Relaxed crystal structures

LiBa3N (C2/m), relaxed in r2SCAN:
{"group": "C2/m", "cell": {"a": 14.198, "b": 8.22, "c": 6.988, "beta": 100.26}, "sites": [["Li", "4i", 0.34, 0, 0.251], ["Ba", "4i", 0.1468, 0, 0.8014], ["Ba", "8j", 0.0769, 0.2207, 0.2766], ["N", "2a", 0, 0, 0], ["N", "2c", 0, 0, 0.5]]}

LiBa3N (C2/m), no spin, relaxed in r2SCAN:
{"group": "C2/m", "cell": {"a": 14.332, "b": 8.306, "c": 6.893, "beta": 95.25}, "sites": [["Li", "4i", 0.3359, 0, 0.2509], ["Ba", "4i", 0.1462, 0, 0.779], ["Ba", "8j", 0.0736, 0.2181, 0.2646], ["N", "2a", 0, 0, 0], ["N", "2c", 0, 0, 0.5]]}
